Relaxed surfaces of CaRu2Ge2 (I4/mmm)

Miller indices refer to the conventional cell with roughly a = 4.2 Å, c = 9.8 Å. A slab's termination, or an adsorbate's site, needn't be the most stable one. Unless it was free, the lattice is the bulk crystal's, which may come from another functional.

A (001) slab (6 Ca, 12 Ge and 12 Ru atoms), relaxed in r2SCAN:
30
Lattice="6.0234 0 0 0 6.0234 0 0 0 29.9437" pbc="T T F"
Ca 0 0 7.882
Ge 3.012 0 8.803
Ge 0 3.012 8.801
Ru 1.518 1.518 9.973
Ru 4.506 1.518 9.973
Ru 1.518 4.505 9.973
Ru 4.506 4.505 9.973
Ge 0 0 11.138
Ge 3.012 3.012 11.158
Ca 3.012 0 12.43
Ca 0 3.012 12.426
Ge 0 0 13.799
Ge 3.012 3.012 13.826
Ru 1.5 1.506 14.972
Ru 4.524 1.506 14.972
Ru 1.5 4.518 14.972
Ru 4.524 4.518 14.972
Ge 3.012 0 16.118
Ge 0 3.012 16.145
Ca 0 0 17.518
Ca 3.012 3.012 17.513
Ge 3.012 0 18.786
Ge 0 3.012 18.806
Ru 1.518 1.494 19.971
Ru 4.506 1.494 19.971
Ru 1.518 4.53 19.971
Ru 4.506 4.53 19.971
Ge 0 0 21.143
Ge 3.012 3.012 21.141
Ca 0 3.012 22.062

A (001) slab (3 Ca, 6 Ge and 6 Ru atoms), relaxed in r2SCAN with the first 5 atoms held:
15
Lattice="4.2592 0 0 0 4.2592 0 0 0 28.6126" pbc="T T F"
Ge 2.13 2.13 12.485
Ru 2.13 0 13.641
Ru 0 2.13 13.641
Ge 0 0 14.797
Ca 2.13 2.13 16.128
Ge 0 0 7.587
Ru 2.13 0 8.641
Ru 0 2.13 8.641
Ge 2.13 2.13 9.779
Ca 0 0 11.126
Ge 0 0 17.432
Ru 2.13 0 18.612
Ru 0 2.13 18.612
Ge 2.13 2.13 19.833
Ca 0 0 20.72
